Relaxed point defects in OsCa7Zn8C16O48 (R-3)

Each is one defect in a periodic cell, named by the atoms that it adds and removes. Nearby atoms may have rearranged, and its site needn't be the most stable one. Unless it was free, the lattice is the bulk crystal's, which may come from another functional.

Ca in place of one O atom (C16Ca8O47OsZn8, charge +3, atomic moments summing to 1 μB), relaxed in r2SCAN:
80
Lattice="-4.795 -8.3052 0 -9.59 0 0 -4.795 -2.7684 -10.5583" pbc="T T T"
Ca -12.011 -6.998 -10.456
Ca -7.29 -6.879 -10.453
Ca -9.534 -2.765 -10.541
O -13.892 -4.323 -9.398
C -16.799 -9.766 -9.173
O -8.504 -9.694 -9.249
O -13.214 -9.518 -9.186
O -16.119 -8.668 -9.164
O -6.578 -2.501 -9.193
C -11.947 -9.618 -9.127
O -9.09 -6.662 -9.068
O -13.857 -6.536 -9.092
C -14.533 -5.449 -9.124
O -10.929 -5.412 -9.079
O -11.412 -2.597 -9.145
O -11.21 -8.585 -9.041
C -9.64 -5.498 -9.037
O -8.917 -4.436 -9.035
O -6.193 -5.453 -8.921
Zn -9.525 -8.366 -8.004
Zn -14.504 -8.212 -7.989
Zn -11.976 -4.141 -7.946
Zn -7.209 -4.094 -7.847
O -8.251 -2.63 -6.867
O -15.024 -9.861 -6.829
C -9.539 -2.63 -6.817
O -8.135 -7.79 -6.656
O -10.888 -7.316 -6.674
C -12.124 -6.962 -6.73
O -12.466 -5.722 -6.727
O -5.45 -3.836 -6.705
O -12.968 -2.985 -6.658
C -4.662 -2.829 -6.697
O -9.914 -9.926 -6.642
O -13.019 -7.885 -6.646
O -15.623 -7.068 -6.588
C -7.285 -6.806 -6.639
O -7.737 -5.607 -6.554
O -10.162 -3.764 -6.513
Ca -11.789 -9.495 -5.423
Ca -7.42 -9.494 -5.298
Ca -9.701 -5.963 -5.332
Ca -14.334 -5.621 -5.291
Zn -9.68 -3.06 -4.663
O -8.537 -4.388 -3.953
O -8.941 -1.311 -4.037
O -8.669 -7.452 -3.862
O -11.513 -5.249 -3.927
C -7.238 -4.303 -3.877
O -6.668 -3.155 -3.948
C -14.321 -8.433 -3.843
O -10.804 -8.093 -3.828
O -13.59 -7.39 -3.805
C -12.126 -4.135 -3.824
O -11.434 -3.003 -3.845
C -9.55 -8.383 -3.721
O -5.993 -8.412 -3.678
O -6.558 -5.379 -3.735
O -3.803 -4.064 -3.735
O -4.348 -1.298 -3.655
Zn -5.118 -2.854 -2.675
Zn -11.972 -6.94 -2.547
Zn -7.192 -6.893 -2.539
Ca -9.893 -2.412 -2.037
O -10.272 -6.687 -1.503
O -13.054 -5.66 -1.398
C -9.621 -5.575 -1.407
O -8.336 -5.589 -1.415
O -6.004 -1.326 -1.437
C -4.724 -5.556 -1.303
O -10.25 -4.467 -1.26
O -5.303 -4.401 -1.319
C -7.271 -1.383 -1.26
O -12.77 -8.567 -1.176
O -7.57 -8.306 -1.201
O -7.854 -2.509 -1.207
O -5.489 -6.621 -1.139
O -2.166 -2.072 -0.885
C -1.846 -0.824 -0.834
Os -4.991 -8.303 0

Zn in place of one O atom (C16Ca7O47OsZn9, charge +2), loosely relaxed in r2SCAN:
80
Lattice="-4.795 -8.3052 0 -9.59 0 0 -4.795 -2.7684 -10.5583" pbc="T T T"
Ca -12.011 -6.983 -10.509
Ca -7.197 -6.926 -10.472
Ca -9.679 -2.778 -10.447
Os -4.848 -2.741 -10.448
O -8.528 -9.593 -9.31
O -10.899 -5.326 -9.284
O -6.657 -2.553 -9.305
O -9.143 -6.717 -9.192
C -9.628 -5.523 -9.181
O -8.837 -4.502 -9.165
O -13.749 -4.382 -9.228
C -16.834 -9.702 -9.136
C -12.004 -9.695 -9.144
O -13.298 -9.622 -9.099
O -16.103 -8.637 -9.124
O -11.31 -8.627 -9.071
O -13.806 -6.616 -9.104
C -14.423 -5.486 -9.136
O -6.113 -5.466 -9.094
O -11.463 -2.535 -9.025
Zn -14.383 -8.278 -7.963
Zn -7.163 -4.175 -7.988
Zn -12.091 -4.114 -7.958
Zn -9.639 -8.308 -7.932
O -7.971 -8.055 -6.779
O -10.24 -9.881 -6.711
O -12.746 -7.846 -6.691
C -7.188 -7.033 -6.744
O -10.702 -6.928 -6.748
C -11.977 -6.809 -6.745
O -7.649 -5.839 -6.743
O -12.532 -5.643 -6.73
O -10.459 -3.75 -6.66
O -5.562 -3.807 -6.705
O -8.323 -3.123 -6.69
O -13.162 -2.791 -6.716
C -9.584 -2.821 -6.674
C -4.853 -2.728 -6.727
O -15.504 -7.224 -6.621
O -14.706 -9.883 -6.535
Ca -12.216 -9.693 -5.523
Ca -14.419 -5.601 -5.371
Ca -9.442 -5.447 -5.397
Ca -16.708 -9.67 -5.307
O -8.741 -7.291 -4.067
O -13.098 -4.13 -4.051
O -10.826 -8.165 -3.985
C -9.506 -8.282 -3.945
O -11.229 -5.312 -3.904
C -11.807 -4.172 -3.917
O -6.592 -5.297 -3.812
C -7.113 -4.13 -3.785
O -8.366 -3.929 -3.823
O -11.151 -3.072 -3.817
O -6.287 -3.082 -3.824
O -4.261 -1.181 -3.752
O -6.014 -8.244 -3.676
O -13.629 -7.202 -3.709
C -14.318 -8.294 -3.647
O -8.913 -1.13 -3.629
Zn -6.269 -1.418 -2.765
Zn -11.98 -6.754 -2.667
Zn -4.408 -3.168 -2.662
Zn -7.144 -6.95 -2.553
Zn -9.624 -2.776 -2.492
O -10.312 -6.702 -1.528
O -8.321 -5.684 -1.469
C -9.604 -5.61 -1.491
O -5.378 -4.425 -1.454
O -7.83 -8.518 -1.387
O -13.091 -5.608 -1.42
O -10.188 -4.467 -1.415
O -3.099 -2.444 -1.385
C -4.781 -5.578 -1.327
C -7.464 -1.337 -1.295
C -2.418 -1.331 -1.309
O -8.117 -2.446 -1.166
O -5.508 -6.618 -1.101
O -10.736 -1.427 -1.104
O -12.712 -8.504 -0.926

Zn in place of one O atom (C16Ca7O47OsZn9, charge -2), loosely relaxed in r2SCAN:
80
Lattice="-4.795 -8.3052 0 -9.59 0 0 -4.795 -2.7684 -10.5583" pbc="T T T"
Ca -12.22 -7.029 -10.485
Os -4.815 -2.799 -10.506
O -6.682 -2.555 -9.395
C -11.978 -9.679 -9.23
O -8.379 -9.555 -9.151
O -13.269 -9.531 -9.228
O -9.015 -6.693 -9.179
O -10.858 -5.433 -9.175
O -13.686 -4.333 -9.156
C -16.697 -9.619 -9.12
O -11.243 -8.63 -9.136
O -16.008 -8.526 -9.113
C -9.574 -5.539 -9.121
O -8.843 -4.48 -9.078
O -11.303 -2.461 -9.139
C -14.361 -5.422 -8.965
O -6.054 -5.444 -9.027
O -13.7 -6.503 -8.733
Zn -9.528 -8.336 -8.059
Zn -11.918 -4.067 -8.022
Zn -14.397 -8.251 -7.886
Zn -7.192 -4.132 -7.923
O -10.115 -9.978 -6.945
O -10.19 -3.792 -6.881
O -7.94 -7.962 -6.766
O -10.646 -7.154 -6.783
C -4.756 -2.816 -6.833
C -9.524 -2.699 -6.813
O -8.23 -2.733 -6.783
O -14.937 -9.873 -6.742
C -11.905 -6.924 -6.654
C -7.244 -6.881 -6.68
O -7.817 -5.731 -6.654
O -5.498 -3.873 -6.723
O -13.068 -2.915 -6.743
O -12.748 -7.886 -6.599
O -15.548 -6.984 -6.578
O -12.269 -5.691 -6.459
Ca -11.725 -9.664 -5.324
Ca -7.246 -9.605 -5.291
Ca -14.295 -5.533 -5.269
Ca -9.884 -5.514 -5.305
O -11.288 -3.305 -4.501
O -13.671 -9.312 -4.229
O -4.574 -1.122 -4.246
C -9.674 -8.18 -4.093
O -10.925 -7.841 -4.055
O -8.774 -7.264 -4.111
O -8.431 -4.232 -4.119
C -7.159 -4.29 -3.95
C -14.287 -8.246 -3.92
O -5.994 -8.247 -3.852
O -6.554 -5.415 -3.864
C -12.045 -4.153 -3.917
O -6.492 -3.184 -3.891
O -3.731 -3.955 -3.807
O -13.657 -7.136 -3.701
O -11.488 -5.242 -3.514
Zn -9.502 -2.906 -3.063
Zn -7.147 -7.04 -2.663
Zn -5.022 -2.858 -2.525
Zn -12.045 -6.914 -2.429
O -8.114 -8.566 -1.804
O -5.985 -1.182 -1.814
C -2.795 -1.444 -1.653
O -8.22 -5.791 -1.522
Zn -10.462 -1.591 -1.491
O -10.3 -6.639 -1.37
O -5.536 -4.482 -1.368
O -13.17 -5.574 -1.266
C -4.867 -5.587 -1.271
C -7.177 -1.274 -1.308
C -9.471 -5.665 -1.204
O -3.637 -2.354 -1.164
O -12.608 -8.447 -1.115
O -5.527 -6.692 -1.149
O -7.661 -2.383 -1.01
O -9.812 -4.573 -0.654
Ca -4.756 -0.125 -0.056
Ca -2.364 -4.012 -0.045

Zn in place of one O atom (C16Ca7O47OsZn9, charge -4), loosely relaxed in r2SCAN:
80
Lattice="-4.795 -8.3052 0 -9.59 0 0 -4.795 -2.7684 -10.5583" pbc="T T T"
Ca -14.324 -10.981 -10.536
Ca -16.687 -7.224 -10.549
Os -14.363 -2.802 -10.497
O -8.42 -9.601 -9.398
O -13.694 -4.497 -9.313
O -6.664 -2.525 -9.347
C -11.986 -9.655 -9.169
O -11.293 -8.578 -9.243
O -9.005 -6.672 -9.221
O -10.884 -5.459 -9.163
C -9.599 -5.53 -9.156
O -6.149 -5.476 -9.158
C -16.746 -9.777 -9.136
C -14.457 -5.53 -9.116
O -8.905 -4.444 -9.098
O -11.412 -2.636 -9.116
O -13.264 -9.589 -8.965
O -16.013 -8.724 -8.96
O -13.868 -6.668 -8.907
Zn -9.615 -8.289 -8.026
Zn -11.965 -4.192 -7.908
Zn -7.257 -4.109 -7.939
Zn -14.398 -8.334 -7.71
O -10.268 -9.991 -7.153
C -4.82 -2.776 -7.067
O -5.455 -3.9 -7.039
O -7.921 -7.951 -6.854
O -10.713 -6.948 -6.921
O -13.124 -2.783 -6.932
O -12.681 -7.962 -6.655
C -11.981 -6.892 -6.74
C -7.224 -6.887 -6.695
O -8.344 -2.829 -6.673
O -15.029 -9.945 -6.574
O -15.529 -6.981 -6.559
O -12.54 -5.725 -6.61
O -7.785 -5.726 -6.621
O -10.33 -3.869 -6.577
C -9.626 -2.781 -6.615
Ca -7.458 -9.652 -5.18
Ca -11.725 -9.596 -5.167
Ca -4.879 -5.289 -5.223
Ca -9.734 -5.749 -5.103
O -9.556 -9.119 -4.875
O -6.511 -3.535 -4.63
O -10.985 -7.488 -4.19
O -12.984 -3.776 -4.238
C -7.215 -4.388 -4.004
O -8.938 -1.053 -3.992
C -14.406 -8.269 -3.901
O -8.684 -7.303 -3.861
O -13.805 -7.125 -3.946
O -6.097 -8.314 -3.796
C -9.751 -8.233 -3.819
O -8.47 -4.207 -3.758
C -11.767 -3.912 -3.824
O -11.034 -2.841 -3.776
O -6.624 -5.494 -3.666
O -11.298 -5.036 -3.473
Zn -12.114 -7.019 -2.659
Zn -9.376 -2.644 -2.643
Zn -7.261 -7.109 -2.549
Zn -4.619 -3.1 -2.367
Zn -5.543 -1.073 -2.352
C -7.251 -1.166 -1.644
O -13.238 -5.604 -1.525
O -7.918 -2.339 -1.392
O -12.811 -8.356 -1.319
C -4.916 -5.695 -1.304
O -2.871 -0.428 -1.274
O -5.53 -6.833 -1.242
O -5.582 -4.616 -1.191
O -2.713 -2.658 -1.223
C -2.175 -1.501 -1.229
O -10.469 -1.436 -1.197
O -10.574 -6.372 -1.079
O -8.364 -6.005 -1.118
C -9.576 -5.557 -1.141
O -9.782 -4.288 -1.08
Ca -7.446 -4.006 -0.041

Zn in place of one O atom (C16Ca7O47OsZn9, charge -1, atomic moments summing to 0.9 μB), loosely relaxed in r2SCAN:
80
Lattice="-4.795 -8.3052 0 -9.59 0 0 -4.795 -2.7684 -10.5583" pbc="T T T"
Os -9.57 -11.047 -10.487
Ca -12.2 -6.993 -10.534
O -6.555 -2.517 -9.358
C -11.898 -9.645 -9.21
O -11.183 -8.587 -9.179
O -8.987 -6.635 -9.197
C -9.561 -5.486 -9.17
O -10.846 -5.398 -9.223
O -13.662 -4.316 -9.166
C -16.619 -9.604 -9.107
O -13.179 -9.559 -9.136
O -8.294 -9.468 -9.13
O -15.868 -8.548 -9.143
O -6.042 -5.405 -9.094
O -8.841 -4.414 -9.146
O -11.278 -2.468 -9.119
C -14.35 -5.411 -9.011
O -13.705 -6.504 -8.812
Zn -9.511 -8.259 -8.059
Zn -11.904 -4.087 -7.995
Zn -7.198 -4.114 -7.947
Zn -14.343 -8.248 -7.844
O -10.086 -9.917 -6.95
C -4.745 -2.77 -6.85
O -7.937 -7.902 -6.796
O -10.661 -7.095 -6.794
O -10.215 -3.811 -6.806
O -5.501 -3.816 -6.754
O -13.059 -2.886 -6.758
C -9.539 -2.718 -6.766
O -14.936 -9.885 -6.712
C -11.928 -6.899 -6.683
C -7.217 -6.84 -6.708
O -7.77 -5.68 -6.653
O -8.244 -2.771 -6.744
O -12.729 -7.902 -6.617
O -15.526 -6.971 -6.618
O -12.354 -5.687 -6.531
Ca -11.746 -9.683 -5.341
Ca -7.296 -9.554 -5.329
Ca -9.802 -5.571 -5.284
Ca -4.776 -5.504 -5.272
O -11.353 -3.153 -4.337
O -13.665 -9.354 -4.162
O -4.618 -1.214 -4.199
O -8.756 -7.375 -4.072
C -9.687 -8.262 -4.046
O -10.925 -7.893 -4.017
C -14.296 -8.272 -3.917
O -5.999 -8.28 -3.854
O -8.543 -4.251 -3.887
C -7.256 -4.31 -3.86
C -12.091 -4.117 -3.928
O -3.783 -3.991 -3.855
O -6.578 -3.21 -3.891
O -6.657 -5.441 -3.841
O -13.674 -7.154 -3.746
O -11.508 -5.232 -3.647
Zn -9.629 -2.776 -3.08
Zn -7.151 -7.112 -2.621
Zn -5.057 -2.812 -2.612
Zn -12.07 -6.883 -2.508
O -8.055 -8.773 -1.82
O -5.971 -1.184 -1.684
O -10.377 -6.59 -1.411
O -5.566 -4.514 -1.432
C -2.768 -1.599 -1.402
O -8.226 -5.983 -1.347
O -13.188 -5.584 -1.319
C -4.882 -5.596 -1.322
O -3.589 -2.599 -1.31
Zn -10.442 -1.593 -1.346
C -7.196 -1.271 -1.287
O -5.526 -6.723 -1.188
C -9.485 -5.675 -1.232
O -12.619 -8.427 -1.085
O -7.753 -2.377 -1.127
O -9.773 -4.506 -0.836
Ca -9.52 -8.284 -0.064
Ca -11.924 -4.111 -0.037

Zn in place of one O atom (C16Ca7O47OsZn9, charge -3, atomic moments summing to 0.6 μB), loosely relaxed in r2SCAN:
80
Lattice="-4.795 -8.3052 0 -9.59 0 0 -4.795 -2.7684 -10.5583" pbc="T T T"
Ca -14.326 -10.993 -10.539
Ca -16.652 -7.232 -10.523
Os -4.783 -2.774 -10.5
O -8.422 -9.615 -9.382
O -6.68 -2.524 -9.381
O -11.303 -8.579 -9.275
O -13.702 -4.485 -9.311
C -11.998 -9.654 -9.205
O -9.004 -6.676 -9.241
C -9.595 -5.533 -9.18
O -6.151 -5.465 -9.155
O -10.879 -5.448 -9.211
C -16.75 -9.792 -9.123
C -14.459 -5.524 -9.118
O -8.898 -4.448 -9.124
O -11.408 -2.646 -9.113
O -13.28 -9.589 -9.01
O -16.024 -8.737 -8.946
O -13.872 -6.666 -8.939
Zn -9.618 -8.28 -8.06
Zn -7.258 -4.106 -7.953
Zn -11.969 -4.188 -7.902
Zn -14.411 -8.332 -7.726
O -10.259 -9.975 -7.18
O -5.483 -3.875 -6.995
C -4.825 -2.765 -7.046
O -7.943 -7.931 -6.862
O -10.729 -6.941 -6.944
O -13.133 -2.79 -6.891
C -11.996 -6.875 -6.761
O -12.704 -7.942 -6.681
C -7.23 -6.874 -6.707
O -8.34 -2.831 -6.68
O -15.019 -9.941 -6.558
O -15.538 -6.983 -6.57
O -12.549 -5.707 -6.616
O -7.783 -5.708 -6.632
O -10.324 -3.87 -6.59
C -9.626 -2.78 -6.618
Ca -11.757 -9.593 -5.279
Ca -7.47 -9.589 -5.178
Ca -4.887 -5.29 -5.217
Ca -9.72 -5.755 -5.119
O -9.613 -9.231 -4.808
O -6.513 -3.447 -4.466
O -10.985 -7.532 -4.189
O -3.481 -3.81 -4.053
C -7.233 -4.356 -3.951
C -14.366 -8.265 -3.869
O -8.674 -7.369 -3.924
O -13.777 -7.117 -3.91
O -8.881 -1.048 -3.923
C -9.761 -8.262 -3.815
O -6.056 -8.321 -3.796
C -11.813 -3.927 -3.766
O -11.095 -2.849 -3.781
O -6.657 -5.494 -3.703
O -8.499 -4.205 -3.73
O -11.299 -5.053 -3.491
Zn -12.081 -6.966 -2.662
Zn -9.391 -2.648 -2.653
Zn -7.264 -7.121 -2.593
Zn -5.527 -1.119 -2.366
Zn -4.523 -3.107 -2.26
C -7.244 -1.126 -1.557
O -13.218 -5.614 -1.495
O -7.894 -2.296 -1.406
O -5.526 -6.834 -1.258
C -4.904 -5.706 -1.33
O -5.574 -4.622 -1.262
O -2.885 -0.452 -1.307
O -12.75 -8.325 -1.218
O -8.347 -6.009 -1.172
C -9.556 -5.565 -1.184
O -2.676 -2.682 -1.227
C -2.167 -1.509 -1.246
O -10.464 -1.426 -1.211
O -10.551 -6.383 -1.108
O -9.766 -4.298 -1.112
Ca -7.441 -4.021 -0.064

Os in place of one O atom (C16Ca7O47Os2Zn8, charge +2), loosely relaxed in r2SCAN:
80
Lattice="-4.795 -8.3052 0 -9.59 0 0 -4.795 -2.7684 -10.5583" pbc="T T T"
Ca -11.924 -7.003 -10.477
Ca -7.327 -6.91 -10.543
Ca -9.701 -2.792 -10.448
O -13.756 -4.365 -9.473
O -6.508 -2.583 -9.504
O -8.481 -9.609 -9.286
C -14.456 -5.47 -9.261
O -13.15 -9.663 -9.173
C -11.877 -9.709 -9.248
O -16.056 -8.632 -9.163
O -10.912 -5.362 -9.164
O -6.137 -5.425 -9.226
C -16.787 -9.698 -9.13
O -11.169 -8.669 -9.093
O -9.126 -6.697 -9.117
O -13.808 -6.564 -9.123
C -9.633 -5.516 -9.094
O -8.869 -4.48 -9.091
O -11.433 -2.536 -8.99
Zn -7.233 -4.208 -7.952
Zn -14.38 -8.269 -7.933
Zn -9.543 -8.312 -7.902
Zn -11.989 -4.148 -7.916
O -5.559 -3.844 -6.899
O -10.166 -9.928 -6.79
O -13.143 -2.914 -6.759
C -4.831 -2.785 -6.842
O -7.893 -8.001 -6.735
O -12.739 -7.946 -6.723
O -15.471 -7.032 -6.66
O -10.703 -7.047 -6.705
C -11.981 -6.909 -6.739
C -7.163 -6.934 -6.706
O -7.718 -5.772 -6.664
O -12.501 -5.723 -6.717
O -10.357 -3.747 -6.65
O -8.286 -2.906 -6.741
C -9.566 -2.734 -6.708
O -14.843 -9.844 -6.649
Ca -11.983 -9.7 -5.338
Ca -9.62 -5.513 -5.349
Ca -4.775 -5.385 -5.343
Ca -12.019 -1.447 -5.344
O -6.385 -3.188 -3.976
C -9.676 -8.297 -3.873
O -6.1 -8.183 -3.857
O -8.954 -7.232 -3.919
O -13.677 -7.077 -3.891
O -8.404 -4.137 -3.87
O -3.6 -3.922 -3.874
O -4.331 -1.153 -3.937
O -10.967 -8.197 -3.832
C -14.345 -8.145 -3.826
O -6.565 -5.396 -3.76
O -11.375 -5.229 -3.816
C -7.115 -4.236 -3.845
C -11.914 -4.059 -3.801
O -11.145 -3.012 -3.785
O -8.98 -1.033 -3.78
Zn -11.933 -6.853 -2.673
Zn -7.407 -6.857 -2.659
Zn -4.824 -2.764 -2.66
Zn -9.424 -3.197 -2.503
Os -10.294 -0.943 -2.044
O -8.064 -8.418 -1.491
O -13.063 -5.714 -1.452
O -5.89 -1.437 -1.459
C -2.611 -1.208 -1.533
O -10.335 -6.685 -1.398
O -8.353 -5.634 -1.363
O -5.285 -4.414 -1.397
O -7.795 -2.557 -1.357
O -3.175 -2.338 -1.384
C -9.644 -5.616 -1.344
C -4.735 -5.572 -1.333
O -10.231 -4.469 -1.259
C -7.158 -1.459 -1.305
O -5.52 -6.588 -1.064
O -7.747 -0.289 -1.079
Os -9.634 -0.06 -0.159

Os in place of one O atom (C16Ca7O47Os2Zn8, charge +4), loosely relaxed in r2SCAN:
80
Lattice="-4.795 -8.3052 0 -9.59 0 0 -4.795 -2.7684 -10.5583" pbc="T T T"
Ca -7.263 -6.911 -10.5
Ca -11.948 -6.822 -10.549
Ca -9.708 -2.932 -10.541
O -6.533 -2.489 -9.467
O -8.509 -9.673 -9.367
O -13.752 -4.259 -9.442
O -13.25 -9.655 -9.26
C -11.986 -9.618 -9.291
C -14.463 -5.38 -9.258
C -16.79 -9.744 -9.156
O -13.83 -6.48 -9.161
O -6.142 -5.322 -9.236
O -16.141 -8.644 -9.094
O -11.312 -8.561 -9.14
O -9.096 -6.732 -9.111
C -9.599 -5.545 -9.077
O -10.879 -5.392 -9.069
O -8.826 -4.519 -9.144
O -11.422 -2.564 -9.054
Zn -14.425 -8.332 -7.947
Zn -9.636 -8.281 -7.938
Zn -7.218 -4.128 -7.942
Zn -11.9 -4.136 -7.823
O -5.476 -3.801 -6.929
C -4.746 -2.749 -6.859
O -10.09 -9.891 -6.818
O -13.056 -2.856 -6.758
O -8.238 -2.818 -6.797
O -12.864 -7.955 -6.739
O -8.039 -7.898 -6.687
C -12.063 -6.952 -6.738
C -7.194 -6.92 -6.698
O -12.505 -5.742 -6.728
O -7.618 -5.705 -6.683
O -10.235 -3.823 -6.651
C -9.526 -2.75 -6.717
O -14.891 -9.902 -6.649
O -15.524 -7.165 -6.61
O -10.799 -7.184 -6.639
Ca -9.571 -5.694 -5.453
Ca -4.819 -5.443 -5.461
Ca -11.894 -9.642 -5.38
Ca -7.225 -9.607 -5.348
O -8.342 -4.228 -4.103
O -13.667 -7.071 -3.954
O -3.582 -4.015 -3.989
O -6.389 -3.178 -3.958
C -7.057 -4.267 -3.922
C -11.91 -4.062 -3.871
C -14.25 -8.153 -3.789
O -8.918 -7.277 -3.832
O -6.484 -5.406 -3.77
O -11.256 -5.175 -3.832
O -11.215 -2.95 -3.806
O -4.288 -1.196 -3.797
O -8.897 -1.012 -3.8
C -9.64 -8.339 -3.729
O -10.929 -8.256 -3.633
O -5.993 -8.242 -3.441
Zn -9.575 -3.508 -2.907
Zn -4.754 -2.874 -2.761
Zn -11.852 -6.756 -2.696
Zn -7.348 -6.817 -2.624
Os -10.077 -1.029 -1.83
O -13.05 -5.69 -1.484
C -2.464 -1.304 -1.458
O -7.85 -8.479 -1.439
O -8.306 -5.587 -1.387
O -5.258 -4.365 -1.442
O -3.083 -2.402 -1.408
O -8.489 -2.281 -1.424
O -10.282 -6.666 -1.326
C -9.596 -5.594 -1.337
C -4.715 -5.522 -1.35
O -10.204 -4.442 -1.323
O -6.286 -1.839 -1.266
C -7.453 -1.412 -1.264
O -12.561 -8.478 -1.039
O -5.52 -6.516 -1.026
Os -4.887 -8.207 -0.005

Os in place of one O atom (C16Ca7O47Os2Zn8, charge -2), loosely relaxed in r2SCAN:
80
Lattice="-4.795 -8.3052 0 -9.59 0 0 -4.795 -2.7684 -10.5583" pbc="T T T"
Ca -11.844 -7.171 -10.52
Os -9.569 -11.019 -10.44
O -16.039 -8.557 -9.28
O -13.644 -4.352 -9.256
O -6.602 -2.561 -9.292
C -16.733 -9.639 -9.152
O -13.21 -9.57 -9.187
O -13.728 -6.581 -9.186
C -14.34 -5.451 -9.196
O -6.029 -5.395 -9.176
O -11.357 -2.487 -9.197
C -11.928 -9.696 -9.085
C -9.574 -5.599 -9.075
O -10.843 -5.429 -9.146
O -8.763 -4.588 -9.126
O -8.42 -9.574 -9.011
O -9.067 -6.783 -9.046
O -11.224 -8.658 -8.861
Zn -14.39 -8.23 -8.064
Zn -12.019 -4.041 -7.979
Zn -7.106 -4.195 -7.874
Zn -9.543 -8.383 -7.746
O -15.512 -6.942 -6.953
O -14.897 -9.874 -6.908
O -10.27 -3.787 -6.902
C -9.549 -2.723 -6.896
C -7.189 -6.914 -6.762
O -8.261 -2.834 -6.802
O -7.865 -8.001 -6.677
O -12.806 -7.851 -6.696
O -10.737 -7.004 -6.651
C -12.012 -6.835 -6.705
O -12.509 -5.643 -6.687
O -10.238 -9.971 -6.601
O -7.765 -5.76 -6.614
O -5.477 -3.897 -6.647
O -13.108 -2.813 -6.649
C -4.805 -2.786 -6.638
Ca -9.73 -5.382 -5.301
Ca -16.554 -9.655 -5.17
Ca -12.263 -9.575 -5.198
Ca -14.462 -5.773 -5.192
O -6.166 -7.632 -4.306
O -11.23 -3.419 -4.211
O -9.556 -1.149 -4.228
O -9.026 -7.189 -4.058
C -9.653 -8.314 -3.961
C -12.067 -4.366 -3.967
O -4.218 -1.123 -4.025
O -11.576 -5.555 -3.871
O -3.741 -4.149 -3.882
O -8.453 -4.009 -3.906
O -10.932 -8.313 -3.842
O -13.574 -7.344 -3.774
O -6.494 -2.947 -3.798
C -14.645 -8.203 -3.675
C -7.162 -4.039 -3.744
O -6.57 -5.159 -3.589
Zn -7.358 -6.925 -2.859
Zn -4.707 -2.703 -2.683
Zn -9.713 -3.143 -2.599
Zn -12.061 -7.075 -2.529
Os -10.135 -0.918 -1.945
C -2.385 -1.139 -1.81
O -7.976 -8.365 -1.706
O -3.089 -2.275 -1.554
O -10.317 -6.805 -1.427
C -9.669 -5.705 -1.414
O -8.381 -5.675 -1.432
O -10.31 -4.588 -1.373
O -5.854 -1.448 -1.414
O -12.986 -5.699 -1.291
O -5.121 -4.29 -1.269
C -7.128 -1.524 -1.262
O -7.712 -2.635 -1.157
O -7.806 -0.386 -1.246
C -4.652 -5.496 -1.15
O -5.478 -6.421 -0.792
Ca -2.5 -3.915 -0.068
Ca -4.638 -0.119 -0.011

Os in place of one O atom (C16Ca7O47Os2Zn8, charge +1, atomic moments summing to 0.9 μB), loosely relaxed in r2SCAN:
80
Lattice="-4.795 -8.3052 0 -9.59 0 0 -4.795 -2.7684 -10.5583" pbc="T T T"
Ca -7.297 -6.828 -10.555
Ca -11.899 -7.029 -10.5
Ca -9.646 -2.83 -10.483
O -13.707 -4.361 -9.408
O -6.571 -2.567 -9.45
C -11.925 -9.702 -9.2
O -13.206 -9.629 -9.162
O -8.485 -9.597 -9.193
O -16.073 -8.591 -9.167
C -14.406 -5.464 -9.227
O -10.894 -5.364 -9.185
O -6.089 -5.415 -9.18
C -16.784 -9.667 -9.127
O -9.121 -6.719 -9.122
O -13.776 -6.575 -9.13
C -9.618 -5.532 -9.101
O -8.838 -4.508 -9.093
O -11.417 -2.51 -9.063
O -11.216 -8.661 -9.027
Zn -14.38 -8.259 -7.951
Zn -11.996 -4.121 -7.964
Zn -9.544 -8.32 -7.887
Zn -7.194 -4.19 -7.945
O -10.16 -9.942 -6.767
O -5.53 -3.859 -6.828
O -8.274 -2.891 -6.76
C -4.808 -2.791 -6.8
C -9.558 -2.736 -6.764
O -14.859 -9.859 -6.719
O -7.898 -8.001 -6.712
O -12.754 -7.917 -6.686
O -15.479 -7.033 -6.666
O -10.704 -7.04 -6.697
C -11.981 -6.89 -6.73
C -7.173 -6.934 -6.699
O -7.726 -5.77 -6.662
O -12.491 -5.699 -6.73
O -10.33 -3.763 -6.736
O -13.117 -2.899 -6.741
Ca -11.989 -9.694 -5.33
Ca -14.346 -5.469 -5.307
Ca -9.642 -5.478 -5.345
Ca -11.963 -1.439 -5.313
O -8.968 -7.23 -3.979
O -4.313 -1.156 -3.973
C -9.675 -8.306 -3.906
O -6.131 -8.161 -3.851
O -8.412 -4.12 -3.861
O -3.629 -3.981 -3.867
O -6.397 -3.16 -3.939
O -11.145 -3.138 -3.907
O -9.024 -1.066 -3.939
C -14.366 -8.188 -3.777
O -10.961 -8.225 -3.835
O -13.69 -7.101 -3.791
O -6.57 -5.374 -3.758
O -11.44 -5.34 -3.845
C -11.942 -4.152 -3.848
C -7.122 -4.212 -3.83
Zn -7.419 -6.865 -2.708
Zn -4.781 -2.751 -2.657
Zn -11.976 -6.924 -2.617
Zn -9.466 -3.146 -2.515
Os -10.321 -0.921 -2.011
O -8.091 -8.388 -1.573
C -2.587 -1.164 -1.567
O -5.899 -1.439 -1.473
O -10.329 -6.7 -1.395
O -13.038 -5.693 -1.38
C -9.646 -5.624 -1.365
O -8.355 -5.632 -1.389
O -5.255 -4.386 -1.387
O -3.178 -2.297 -1.374
C -4.711 -5.548 -1.273
O -10.242 -4.482 -1.297
O -7.792 -2.572 -1.349
C -7.171 -1.462 -1.343
O -12.583 -8.604 -1.195
O -5.503 -6.539 -0.964
Os -9.613 -0.02 -0.073
